Relaxed structures from a DFT study of an adlayer of OH on W(110)

They can include metastable forms and reference structures, such as a clean host or a free molecule. Learned potentials proposed many of the starting structures, and made any amorphous part.

A slab (H8O8W64), relaxed in rev-vdW-DF2 with the first 32 atoms held:
80
Lattice="10.9878 0 0 -3.6626 10.3594 0 0 0 22.5" pbc="T T F"
W 0 0 6
W 2.747 0 6
W 5.494 0 6
W 8.241 0 6
W -0.916 2.59 6
W 1.831 2.59 6
W 4.578 2.59 6
W 7.325 2.59 6
W -1.831 5.18 6
W 0.916 5.18 6
W 3.663 5.18 6
W 6.41 5.18 6
W -2.747 7.769 6
W 0 7.769 6
W 2.747 7.769 6
W 5.494 7.769 6
W 0.916 1.295 8.243
W 3.663 1.295 8.243
W 6.41 1.295 8.243
W 9.156 1.295 8.243
W 0 3.885 8.243
W 2.747 3.885 8.243
W 5.494 3.885 8.243
W 8.241 3.885 8.243
W -0.916 6.475 8.243
W 1.831 6.475 8.243
W 4.578 6.475 8.243
W 7.325 6.475 8.243
W -1.831 9.064 8.243
W 0.916 9.064 8.243
W 3.663 9.064 8.243
W 6.41 9.064 8.243
W 5.499 0.007 10.487
W 8.248 0.021 10.492
W 1.841 2.559 10.507
W 4.576 2.591 10.494
W 7.332 2.616 10.472
W 10.073 2.579 10.509
W 0.913 5.142 10.473
W 3.669 5.182 10.471
W 6.41 5.2 10.495
W 9.147 5.183 10.499
W -0.003 7.746 10.486
W -2.744 7.761 10.514
W 2.753 7.766 10.477
W 5.504 7.791 10.463
W -3.643 10.349 10.507
W -0.919 10.335 10.48
W 5.431 3.89 12.629
W 1.845 6.415 12.649
W 0.972 9.042 12.633
W 3.692 9.091 12.645
W 1.032 1.167 12.738
W 3.699 1.179 12.692
W 6.432 1.366 12.671
W 9.064 1.381 12.669
W 2.749 3.826 12.684
W -0.069 3.93 12.656
W 8.292 3.901 12.726
W -0.777 6.449 12.692
W 4.567 6.53 12.657
W 7.199 6.503 12.687
W -1.779 9.002 12.731
W 6.443 9.049 12.671
O 10.365 0.468 14.093
O 1.196 2.989 14.083
O 7.767 5.277 14.322
O 2.324 9.059 14.349
O 5.078 1.261 14.377
O 4.153 3.825 14.39
O 3.214 6.464 14.352
O -1.372 7.652 14.386
H 4.919 2.118 14.838
H 8.551 5.58 14.826
H 3.062 7.321 14.813
H 2.181 9.922 14.806
H 4.037 4.685 14.853
H -0.563 7.86 14.893
H 10.271 0.458 15.063
H 1.212 3.076 15.055

A slab (H8O8W64), relaxed in rev-vdW-DF2 with the first 32 atoms held:
80
Lattice="10.9878 0 0 -3.6626 10.3594 0 0 0 22.5" pbc="T T F"
W 0 0 6
W 2.747 0 6
W 5.494 0 6
W 8.241 0 6
W -0.916 2.59 6
W 1.831 2.59 6
W 4.578 2.59 6
W 7.325 2.59 6
W -1.831 5.18 6
W 0.916 5.18 6
W 3.663 5.18 6
W 6.41 5.18 6
W -2.747 7.769 6
W 0 7.769 6
W 2.747 7.769 6
W 5.494 7.769 6
W 0.916 1.295 8.243
W 3.663 1.295 8.243
W 6.41 1.295 8.243
W 9.156 1.295 8.243
W 0 3.885 8.243
W 2.747 3.885 8.243
W 5.494 3.885 8.243
W 8.241 3.885 8.243
W -0.916 6.475 8.243
W 1.831 6.475 8.243
W 4.578 6.475 8.243
W 7.325 6.475 8.243
W -1.831 9.064 8.243
W 0.916 9.064 8.243
W 3.663 9.064 8.243
W 6.41 9.064 8.243
W 5.493 0.007 10.489
W 8.248 0.023 10.487
W -0.902 2.574 10.5
W 1.841 2.562 10.503
W 4.572 2.593 10.492
W 7.314 2.627 10.48
W 0.91 5.145 10.482
W 3.667 5.175 10.487
W 6.399 5.205 10.497
W 9.145 5.185 10.49
W -0.009 7.744 10.486
W -2.748 7.769 10.505
W 2.748 7.765 10.48
W 5.497 7.795 10.464
W -3.644 10.35 10.507
W -0.916 10.341 10.474
W 0.95 9.029 12.644
W 1.024 1.165 12.731
W 3.691 1.198 12.68
W 6.432 1.365 12.665
W 9.059 1.365 12.662
W 2.781 3.821 12.694
W -0.084 3.933 12.658
W 5.436 3.948 12.712
W 8.309 3.855 12.667
W -0.833 6.444 12.705
W 1.817 6.42 12.653
W 7.189 6.522 12.658
W 4.515 6.573 12.672
W -1.774 9.018 12.707
W 6.42 9.041 12.688
W 3.679 9.107 12.651
O 10.361 0.472 14.091
O 1.192 3.001 14.072
O 7.042 4.79 14.093
O 2.304 9.057 14.344
O 5.058 1.256 14.37
O 4.116 3.866 14.448
O 3.179 6.484 14.37
O -1.395 7.684 14.372
H 4.878 2.1 14.844
H 3.002 7.341 14.825
H -2.271 7.511 14.778
H 2.142 9.91 14.813
H 3.951 4.739 14.877
H 1.209 3.103 15.042
H 10.261 0.48 15.06
H 7.112 4.697 15.061

A slab (H10O10W64), relaxed in rev-vdW-DF2 with the first 32 atoms held:
84
Lattice="10.9878 0 0 -3.6626 10.3594 0 0 0 22.5" pbc="T T F"
W 0 0 6
W 2.747 0 6
W 5.494 0 6
W 8.241 0 6
W -0.916 2.59 6
W 1.831 2.59 6
W 4.578 2.59 6
W 7.325 2.59 6
W -1.831 5.18 6
W 0.916 5.18 6
W 3.663 5.18 6
W 6.41 5.18 6
W -2.747 7.769 6
W 0 7.769 6
W 2.747 7.769 6
W 5.494 7.769 6
W 0.916 1.295 8.243
W 3.663 1.295 8.243
W 6.41 1.295 8.243
W 9.156 1.295 8.243
W 0 3.885 8.243
W 2.747 3.885 8.243
W 5.494 3.885 8.243
W 8.241 3.885 8.243
W -0.916 6.475 8.243
W 1.831 6.475 8.243
W 4.578 6.475 8.243
W 7.325 6.475 8.243
W -1.831 9.064 8.243
W 0.916 9.064 8.243
W 3.663 9.064 8.243
W 6.41 9.064 8.243
W 1.832 2.595 10.477
W 4.583 2.583 10.483
W 7.316 2.606 10.517
W 10.064 2.601 10.487
W 0.909 5.178 10.481
W 3.66 5.171 10.498
W 6.402 5.161 10.511
W 9.149 5.182 10.466
W -0.008 7.785 10.492
W 2.728 7.756 10.476
W 5.474 7.778 10.511
W 8.211 7.782 10.482
W -0.916 10.349 10.505
W 4.583 10.349 10.497
W -3.641 10.356 10.502
W 1.846 10.355 10.457
W 3.698 1.273 12.604
W 9.205 1.281 12.618
W -0.97 6.518 12.595
W 4.531 6.491 12.644
W 7.33 6.46 12.613
W 6.389 1.269 12.665
W 0.926 1.394 12.668
W 0.035 3.802 12.669
W 2.696 3.982 12.663
W 1.805 6.442 12.721
W 3.622 9.027 12.68
W 0.938 9.096 12.655
W 5.483 3.779 12.788
W 8.212 4.013 12.778
W -1.855 8.977 12.783
W 6.404 9.178 12.781
O 2.37 1.207 14.33
O 7.817 1.356 14.294
O -1.244 3.988 14.332
O 0.311 6.482 14.309
O 5.926 6.538 14.293
O 3.961 3.776 14.377
O -0.342 9.038 14.373
O 4.907 9.111 14.385
O 7.776 9.058 14.42
O 6.858 3.893 14.453
H 2.412 2.04 14.844
H 7.674 2.183 14.812
H -1.147 4.827 14.833
H 0.172 7.35 14.763
H 5.804 7.368 14.81
H 4.741 9.972 14.837
H 3.915 4.597 14.91
H 6.704 4.729 14.945
H -3.201 9.882 14.948
H -0.474 9.886 14.854

A slab (H10O10W64), relaxed in rev-vdW-DF2 with the first 32 atoms held:
84
Lattice="10.9878 0 0 -3.6626 10.3594 0 0 0 22.5" pbc="T T F"
W 0 0 6
W 2.747 0 6
W 5.494 0 6
W 8.241 0 6
W -0.916 2.59 6
W 1.831 2.59 6
W 4.578 2.59 6
W 7.325 2.59 6
W -1.831 5.18 6
W 0.916 5.18 6
W 3.663 5.18 6
W 6.41 5.18 6
W -2.747 7.769 6
W 0 7.769 6
W 2.747 7.769 6
W 5.494 7.769 6
W 0.916 1.295 8.243
W 3.663 1.295 8.243
W 6.41 1.295 8.243
W 9.156 1.295 8.243
W 0 3.885 8.243
W 2.747 3.885 8.243
W 5.494 3.885 8.243
W 8.241 3.885 8.243
W -0.916 6.475 8.243
W 1.831 6.475 8.243
W 4.578 6.475 8.243
W 7.325 6.475 8.243
W -1.831 9.064 8.243
W 0.916 9.064 8.243
W 3.663 9.064 8.243
W 6.41 9.064 8.243
W 0.018 0.002 10.522
W 1.836 2.588 10.477
W 4.58 2.582 10.482
W 7.31 2.601 10.49
W 10.066 2.6 10.476
W 0.901 5.189 10.485
W 3.66 5.17 10.489
W 6.396 5.171 10.502
W 9.14 5.193 10.476
W -0.015 7.784 10.503
W 2.728 7.757 10.471
W 5.477 7.78 10.498
W 8.225 7.782 10.495
W -0.923 10.35 10.513
W 1.844 10.352 10.457
W 4.586 10.354 10.499
W 3.702 1.274 12.604
W 9.187 1.337 12.649
W 0.078 3.818 12.622
W 4.529 6.496 12.645
W 7.264 6.51 12.617
W 0.933 9.107 12.646
W 6.4 1.276 12.658
W 0.915 1.415 12.692
W 2.71 3.995 12.667
W 8.173 3.964 12.694
W 1.836 6.449 12.706
W -0.99 6.492 12.71
W 3.627 9.041 12.667
W 5.49 3.789 12.766
W -1.86 8.956 12.804
W 6.399 9.17 12.776
O -1.228 4.671 14.029
O 2.381 1.239 14.335
O 7.784 1.299 14.341
O 5.898 6.52 14.329
O 0.446 6.663 14.306
O 3.984 3.769 14.375
O 6.911 3.892 14.441
O -3.216 9.101 14.428
O -0.347 9.116 14.373
O 4.9 9.111 14.378
H 2.434 2.078 14.839
H 7.612 2.14 14.826
H 5.772 7.359 14.829
H 0.322 7.536 14.753
H -0.493 9.979 14.828
H 4.722 9.977 14.823
H 3.955 4.593 14.903
H 6.754 4.744 14.904
H -3.208 9.937 14.938
H -1.076 4.792 14.987

A slab (H10O10W64), relaxed in rev-vdW-DF2 with the first 32 atoms held:
84
Lattice="10.9878 0 0 -3.6626 10.3594 0 0 0 22.5" pbc="T T F"
W 0 0 6
W 2.747 0 6
W 5.494 0 6
W 8.241 0 6
W -0.916 2.59 6
W 1.831 2.59 6
W 4.578 2.59 6
W 7.325 2.59 6
W -1.831 5.18 6
W 0.916 5.18 6
W 3.663 5.18 6
W 6.41 5.18 6
W -2.747 7.769 6
W 0 7.769 6
W 2.747 7.769 6
W 5.494 7.769 6
W 0.916 1.295 8.243
W 3.663 1.295 8.243
W 6.41 1.295 8.243
W 9.156 1.295 8.243
W 0 3.885 8.243
W 2.747 3.885 8.243
W 5.494 3.885 8.243
W 8.241 3.885 8.243
W -0.916 6.475 8.243
W 1.831 6.475 8.243
W 4.578 6.475 8.243
W 7.325 6.475 8.243
W -1.831 9.064 8.243
W 0.916 9.064 8.243
W 3.663 9.064 8.243
W 6.41 9.064 8.243
W 9.142 5.192 10.444
W 0.017 0.006 10.514
W -0.913 2.597 10.474
W 1.832 2.591 10.483
W 4.576 2.585 10.468
W 7.325 2.605 10.497
W 0.905 5.18 10.473
W 3.668 5.17 10.485
W 6.4 5.172 10.507
W -0.014 7.781 10.517
W 2.719 7.765 10.493
W 5.479 7.788 10.506
W 8.221 7.778 10.495
W -0.917 10.34 10.502
W 1.852 10.341 10.474
W 4.592 10.348 10.511
W 3.709 1.257 12.591
W 6.396 1.321 12.606
W 0.008 3.852 12.604
W 4.525 6.506 12.634
W 7.313 6.461 12.622
W 0.94 1.406 12.697
W 9.209 1.353 12.674
W 2.721 3.977 12.668
W 8.228 3.954 12.666
W -0.975 6.426 12.662
W 1.819 6.382 12.666
W 5.477 3.762 12.777
W -1.854 8.99 12.771
W 3.662 8.967 12.769
W 0.918 9.159 12.77
W 6.404 9.18 12.769
O 2.4 1.26 14.339
O 7.769 1.255 14.296
O 5.929 6.461 14.299
O 0.394 6.633 14.266
O 3.997 3.791 14.385
O 6.966 3.84 14.402
O 7.769 9.006 14.399
O -0.465 9.077 14.405
O 2.292 9.144 14.386
O 5.02 9.074 14.41
H 0.172 7.478 14.735
H 2.467 2.094 14.848
H 7.608 2.093 14.792
H 5.832 7.296 14.814
H 3.964 4.623 14.9
H 6.842 4.667 14.915
H 2.342 8.332 14.933
H -0.597 9.942 14.862
H 4.788 9.917 14.869
H -3.224 9.814 14.953

A slab (H10O10W64), relaxed in rev-vdW-DF2 with the first 32 atoms held:
84
Lattice="10.9878 0 0 -3.6626 10.3594 0 0 0 22.5" pbc="T T F"
W 0 0 6
W 2.747 0 6
W 5.494 0 6
W 8.241 0 6
W -0.916 2.59 6
W 1.831 2.59 6
W 4.578 2.59 6
W 7.325 2.59 6
W -1.831 5.18 6
W 0.916 5.18 6
W 3.663 5.18 6
W 6.41 5.18 6
W -2.747 7.769 6
W 0 7.769 6
W 2.747 7.769 6
W 5.494 7.769 6
W 0.916 1.295 8.243
W 3.663 1.295 8.243
W 6.41 1.295 8.243
W 9.156 1.295 8.243
W 0 3.885 8.243
W 2.747 3.885 8.243
W 5.494 3.885 8.243
W 8.241 3.885 8.243
W -0.916 6.475 8.243
W 1.831 6.475 8.243
W 4.578 6.475 8.243
W 7.325 6.475 8.243
W -1.831 9.064 8.243
W 0.916 9.064 8.243
W 3.663 9.064 8.243
W 6.41 9.064 8.243
W 4.571 2.571 10.449
W -0.004 0.02 10.482
W 2.743 0.003 10.481
W -0.92 2.605 10.502
W 1.817 2.598 10.462
W 7.316 2.583 10.486
W 0.907 5.198 10.482
W 3.663 5.165 10.462
W 6.408 5.171 10.522
W 9.133 5.192 10.506
W -2.738 7.773 10.481
W 0.004 7.783 10.519
W 2.737 7.76 10.512
W 5.492 7.761 10.501
W 1.844 10.338 10.486
W 4.568 10.347 10.508
W 6.387 1.307 12.616
W 3.652 1.359 12.591
W 0.005 3.895 12.63
W 2.723 3.886 12.617
W 6.457 9.052 12.618
W 0.905 1.302 12.725
W 9.1 1.323 12.707
W 5.484 3.805 12.694
W 8.238 3.878 12.704
W 1.844 6.383 12.677
W 4.536 6.422 12.677
W -0.928 6.497 12.685
W -1.844 9.183 12.664
W 7.343 6.588 12.766
W 3.654 8.946 12.773
W 0.933 9.191 12.772
O -0.471 1.361 14.342
O 0.545 6.599 14.288
O 5.188 9.067 14.338
O 7.617 1.22 14.38
O -1.266 3.91 14.355
O 6.792 3.952 14.354
O -2.25 6.452 14.408
O 5.853 6.479 14.363
O -0.603 9.021 14.42
O 2.301 9.057 14.423
H -0.603 2.222 14.806
H -1.387 4.757 14.842
H 6.628 4.802 14.83
H 5.686 7.339 14.822
H 0.462 7.438 14.795
H 7.497 2.069 14.862
H -2.211 7.271 14.942
H -0.678 9.862 14.913
H 2.363 9.898 14.921
H 5.074 9.883 14.872

A slab (H12O12W64), relaxed in rev-vdW-DF2 with the first 32 atoms held:
88
Lattice="10.9878 0 0 -3.6626 10.3594 0 0 0 22.5" pbc="T T F"
W 0 0 6
W 2.747 0 6
W 5.494 0 6
W 8.241 0 6
W -0.916 2.59 6
W 1.831 2.59 6
W 4.578 2.59 6
W 7.325 2.59 6
W -1.831 5.18 6
W 0.916 5.18 6
W 3.663 5.18 6
W 6.41 5.18 6
W -2.747 7.769 6
W 0 7.769 6
W 2.747 7.769 6
W 5.494 7.769 6
W 0.916 1.295 8.243
W 3.663 1.295 8.243
W 6.41 1.295 8.243
W 9.156 1.295 8.243
W 0 3.885 8.243
W 2.747 3.885 8.243
W 5.494 3.885 8.243
W 8.241 3.885 8.243
W -0.916 6.475 8.243
W 1.831 6.475 8.243
W 4.578 6.475 8.243
W 7.325 6.475 8.243
W -1.831 9.064 8.243
W 0.916 9.064 8.243
W 3.663 9.064 8.243
W 6.41 9.064 8.243
W 2.737 0.001 10.521
W 5.477 0.01 10.473
W 8.235 0.002 10.48
W 1.826 2.591 10.48
W 4.589 2.578 10.478
W 7.316 2.591 10.521
W 10.055 2.599 10.473
W -1.82 5.167 10.478
W 0.906 5.181 10.521
W 3.646 5.189 10.473
W 6.404 5.181 10.48
W -0.005 7.771 10.48
W 2.758 7.757 10.478
W 5.484 7.77 10.521
W 8.224 7.779 10.473
W -3.652 10.347 10.478
W 0.883 1.341 12.61
W 9.182 1.279 12.598
W 2.773 3.869 12.598
W 5.461 3.931 12.61
W -0.948 6.521 12.61
W 7.351 6.458 12.598
W 0.942 9.048 12.598
W 3.63 9.111 12.61
W 6.395 1.188 12.777
W 3.639 1.417 12.774
W -0.014 3.778 12.777
W 8.218 4.007 12.774
W 4.564 6.368 12.777
W 1.808 6.597 12.774
W -1.845 8.958 12.777
W 6.387 9.187 12.774
O 7.912 1.373 14.318
O 1.503 3.963 14.318
O 6.081 6.553 14.318
O -0.329 9.143 14.318
O 2.123 1.263 14.376
O 5.031 1.313 14.411
O -1.378 3.903 14.411
O 6.701 3.853 14.375
O 0.292 6.442 14.376
O 3.2 6.493 14.411
O 4.87 9.032 14.375
O -3.209 9.082 14.411
H 1.986 2.125 14.834
H 6.565 4.715 14.834
H 0.156 7.304 14.834
H 4.733 9.894 14.834
H 5.075 2.158 14.906
H 7.813 2.186 14.859
H -1.334 4.749 14.906
H 1.402 4.777 14.86
H 3.245 7.339 14.905
H 5.981 7.366 14.86
H -3.164 9.928 14.905
H -0.429 9.956 14.86

A slab (H12O12W64), relaxed in rev-vdW-DF2 with the first 32 atoms held:
88
Lattice="10.9878 0 0 -3.6626 10.3594 0 0 0 22.5" pbc="T T F"
W 0 0 6
W 2.747 0 6
W 5.494 0 6
W 8.241 0 6
W -0.916 2.59 6
W 1.831 2.59 6
W 4.578 2.59 6
W 7.325 2.59 6
W -1.831 5.18 6
W 0.916 5.18 6
W 3.663 5.18 6
W 6.41 5.18 6
W -2.747 7.769 6
W 0 7.769 6
W 2.747 7.769 6
W 5.494 7.769 6
W 0.916 1.295 8.243
W 3.663 1.295 8.243
W 6.41 1.295 8.243
W 9.156 1.295 8.243
W 0 3.885 8.243
W 2.747 3.885 8.243
W 5.494 3.885 8.243
W 8.241 3.885 8.243
W -0.916 6.475 8.243
W 1.831 6.475 8.243
W 4.578 6.475 8.243
W 7.325 6.475 8.243
W -1.831 9.064 8.243
W 0.916 9.064 8.243
W 3.663 9.064 8.243
W 6.41 9.064 8.243
W 0.008 0.008 10.543
W -0.917 2.592 10.503
W 1.836 2.599 10.469
W 4.582 2.585 10.454
W 7.338 2.596 10.509
W 0.916 5.187 10.462
W 3.674 5.17 10.482
W 6.414 5.155 10.516
W 9.145 5.187 10.466
W -0.019 7.792 10.502
W 2.713 7.765 10.487
W 5.469 7.773 10.48
W 8.214 7.779 10.467
W 1.847 10.341 10.47
W 4.585 10.338 10.522
W -0.932 10.353 10.511
W 3.7 1.277 12.589
W 6.389 1.32 12.594
W 0.05 3.868 12.606
W 2.723 3.983 12.643
W -0.988 6.528 12.606
W 4.525 6.509 12.613
W 7.324 6.465 12.629
W 9.171 1.327 12.719
W 1.81 6.395 12.668
W 6.381 9.055 12.72
W 0.955 1.431 12.775
W 5.508 3.749 12.79
W 8.263 3.986 12.78
W 3.634 8.937 12.78
W -1.864 9.005 12.775
W 0.904 9.167 12.773
O 7.65 1.208 14.331
O 5.907 6.399 14.311
O 0.357 6.571 14.268
O 7.732 9.194 14.338
O -0.454 1.326 14.427
O 2.493 1.306 14.365
O 3.99 3.792 14.372
O 6.898 3.832 14.447
O -1.16 3.916 14.374
O 5.029 9.026 14.389
O -0.485 9.104 14.405
O 2.275 9.067 14.396
H 7.505 2.058 14.816
H 5.785 7.233 14.821
H 0.242 7.416 14.765
H -3.412 10.05 14.809
H 2.615 2.139 14.867
H -0.593 2.197 14.87
H 3.962 4.638 14.866
H -1.083 4.747 14.883
H 6.728 4.67 14.934
H 2.307 9.907 14.901
H 4.887 9.859 14.893
H -0.643 9.973 14.851

A slab (H12O12W64), relaxed in rev-vdW-DF2 with the first 32 atoms held:
88
Lattice="10.9878 0 0 -3.6626 10.3594 0 0 0 22.5" pbc="T T F"
W 0 0 6
W 2.747 0 6
W 5.494 0 6
W 8.241 0 6
W -0.916 2.59 6
W 1.831 2.59 6
W 4.578 2.59 6
W 7.325 2.59 6
W -1.831 5.18 6
W 0.916 5.18 6
W 3.663 5.18 6
W 6.41 5.18 6
W -2.747 7.769 6
W 0 7.769 6
W 2.747 7.769 6
W 5.494 7.769 6
W 0.916 1.295 8.243
W 3.663 1.295 8.243
W 6.41 1.295 8.243
W 9.156 1.295 8.243
W 0 3.885 8.243
W 2.747 3.885 8.243
W 5.494 3.885 8.243
W 8.241 3.885 8.243
W -0.916 6.475 8.243
W 1.831 6.475 8.243
W 4.578 6.475 8.243
W 7.325 6.475 8.243
W -1.831 9.064 8.243
W 0.916 9.064 8.243
W 3.663 9.064 8.243
W 6.41 9.064 8.243
W 2.741 0.002 10.517
W 5.479 0.009 10.472
W 8.237 0 10.48
W 1.826 2.589 10.483
W 4.592 2.578 10.476
W 7.319 2.59 10.522
W 10.058 2.599 10.476
W -1.82 5.168 10.479
W 0.905 5.181 10.521
W 3.645 5.188 10.469
W 6.404 5.181 10.48
W -0.005 7.771 10.481
W 2.757 7.758 10.481
W 5.486 7.77 10.522
W 8.223 7.778 10.479
W -3.65 10.349 10.474
W 0.887 1.331 12.624
W 9.187 1.273 12.596
W 2.773 3.873 12.593
W 5.464 3.929 12.608
W -0.952 6.521 12.616
W 7.345 6.453 12.6
W 0.943 9.052 12.603
W 3.634 9.108 12.608
W 6.401 1.185 12.777
W 3.646 1.417 12.766
W -0.015 3.777 12.777
W 8.219 4.009 12.777
W 4.556 6.357 12.773
W 1.799 6.595 12.773
W -1.829 8.979 12.761
W 6.406 9.191 12.773
O 2.161 1.288 14.35
O 7.922 1.37 14.313
O 1.506 3.975 14.311
O 6.047 6.564 14.332
O -0.333 9.121 14.334
O 5.04 1.324 14.403
O 6.696 3.851 14.378
O 9.609 3.89 14.414
O 0.289 6.453 14.379
O 3.19 6.488 14.409
O 4.889 9 14.374
O -3.203 9.126 14.402
H 2.012 2.132 14.836
H 6.556 4.706 14.846
H 0.155 7.324 14.824
H 5.803 7.388 14.818
H 5.089 2.168 14.899
H 7.831 2.182 14.86
H -1.337 4.735 14.91
H 1.408 4.787 14.856
H 3.224 7.336 14.899
H 7.848 8.291 14.912
H -0.472 9.94 14.861
H 4.785 9.854 14.854

A slab (H12O12W64), relaxed in rev-vdW-DF2 with the first 32 atoms held:
88
Lattice="10.9878 0 0 -3.6626 10.3594 0 0 0 22.5" pbc="T T F"
W 0 0 6
W 2.747 0 6
W 5.494 0 6
W 8.241 0 6
W -0.916 2.59 6
W 1.831 2.59 6
W 4.578 2.59 6
W 7.325 2.59 6
W -1.831 5.18 6
W 0.916 5.18 6
W 3.663 5.18 6
W 6.41 5.18 6
W -2.747 7.769 6
W 0 7.769 6
W 2.747 7.769 6
W 5.494 7.769 6
W 0.916 1.295 8.243
W 3.663 1.295 8.243
W 6.41 1.295 8.243
W 9.156 1.295 8.243
W 0 3.885 8.243
W 2.747 3.885 8.243
W 5.494 3.885 8.243
W 8.241 3.885 8.243
W -0.916 6.475 8.243
W 1.831 6.475 8.243
W 4.578 6.475 8.243
W 7.325 6.475 8.243
W -1.831 9.064 8.243
W 0.916 9.064 8.243
W 3.663 9.064 8.243
W 6.41 9.064 8.243
W 2.732 0.004 10.482
W 10.976 0.021 10.489
W -0.911 2.595 10.507
W 1.821 2.594 10.486
W 4.57 2.586 10.451
W 7.319 2.59 10.487
W 0.907 5.193 10.465
W 3.674 5.166 10.474
W 6.414 5.163 10.541
W 9.132 5.186 10.502
W -0.006 7.781 10.511
W 2.726 7.772 10.489
W 5.492 7.768 10.491
W 8.24 7.763 10.467
W 1.839 10.34 10.477
W 4.57 10.348 10.509
W 3.677 1.273 12.582
W 6.363 1.32 12.594
W 0.041 3.903 12.626
W 1.849 6.414 12.644
W 4.544 6.512 12.617
W 6.45 9.046 12.625
W -1.877 9.122 12.618
W 9.123 1.333 12.719
W 8.243 3.878 12.721
W 2.704 3.989 12.65
W -0.937 6.482 12.681
W 0.901 1.316 12.813
W 5.489 3.739 12.782
W 7.332 6.591 12.77
W 3.649 8.947 12.787
W 0.907 9.177 12.785
O 0.539 6.723 14.24
O 7.601 1.183 14.345
O -1.245 3.926 14.348
O 5.183 9.059 14.35
O 2.485 1.327 14.364
O 10.459 1.363 14.396
O 3.989 3.829 14.363
O 6.883 3.898 14.396
O -2.255 6.447 14.424
O 5.808 6.411 14.359
O -0.64 9.111 14.381
O 2.286 9.076 14.422
H 7.48 2.03 14.835
H -0.662 2.236 14.839
H -1.381 4.771 14.835
H 5.664 7.268 14.827
H 0.433 7.544 14.775
H -0.773 10.001 14.798
H 2.577 2.153 14.882
H 3.978 4.68 14.851
H 6.732 4.731 14.899
H -2.214 7.278 14.939
H 2.344 9.921 14.915
H 5.084 9.878 14.882

A slab (H14O14W64), relaxed in rev-vdW-DF2 with the first 32 atoms held:
92
Lattice="10.9878 0 0 -3.6626 10.3594 0 0 0 22.5" pbc="T T F"
W 0 0 6
W 2.747 0 6
W 5.494 0 6
W 8.241 0 6
W -0.916 2.59 6
W 1.831 2.59 6
W 4.578 2.59 6
W 7.325 2.59 6
W -1.831 5.18 6
W 0.916 5.18 6
W 3.663 5.18 6
W 6.41 5.18 6
W -2.747 7.769 6
W 0 7.769 6
W 2.747 7.769 6
W 5.494 7.769 6
W 0.916 1.295 8.243
W 3.663 1.295 8.243
W 6.41 1.295 8.243
W 9.156 1.295 8.243
W 0 3.885 8.243
W 2.747 3.885 8.243
W 5.494 3.885 8.243
W 8.241 3.885 8.243
W -0.916 6.475 8.243
W 1.831 6.475 8.243
W 4.578 6.475 8.243
W 7.325 6.475 8.243
W -1.831 9.064 8.243
W 0.916 9.064 8.243
W 3.663 9.064 8.243
W 6.41 9.064 8.243
W 1.82 2.595 10.45
W 0.009 0.013 10.522
W 2.744 0.001 10.484
W 4.579 2.586 10.451
W 7.322 2.59 10.491
W 10.066 2.593 10.493
W 0.892 5.192 10.453
W 3.659 5.178 10.488
W 6.39 5.165 10.524
W 9.128 5.188 10.49
W 0.007 7.779 10.524
W 2.732 7.756 10.516
W 5.491 7.764 10.486
W 8.236 7.772 10.488
W 1.845 10.347 10.452
W 4.595 10.35 10.492
W 3.704 1.264 12.577
W 6.382 1.317 12.598
W 0.01 3.884 12.604
W 2.684 3.926 12.581
W 9.165 1.323 12.717
W 8.216 3.881 12.725
W -0.956 6.499 12.69
W 4.548 6.468 12.711
W 7.285 6.491 12.696
W 3.679 9.045 12.681
W -1.814 9.1 12.705
W 6.425 9.064 12.685
W 0.947 9.178 12.75
W 0.936 1.427 12.768
W 5.447 3.767 12.783
W 1.786 6.384 12.76
O 3.897 3.842 14.339
O -1.261 3.93 14.331
O 0.396 6.576 14.332
O -3.192 9.087 14.348
O 7.636 1.214 14.352
O 2.5 1.327 14.357
O 10.533 1.282 14.427
O 6.854 3.853 14.412
O 3.18 6.424 14.381
O 5.917 6.442 14.357
O 8.657 6.483 14.353
O 2.334 8.971 14.382
O 5.06 9.046 14.352
O -0.452 9.108 14.387
H 7.503 2.068 14.83
H 2.643 2.172 14.836
H 3.777 4.708 14.8
H -1.351 4.768 14.837
H -2.45 7.331 14.84
H 5.782 7.287 14.846
H 0.277 7.438 14.799
H -3.351 9.931 14.835
H 4.932 9.894 14.837
H -0.601 9.984 14.821
H -0.586 2.135 14.9
H 6.723 4.694 14.906
H 3.037 7.274 14.86
H 2.368 9.793 14.913
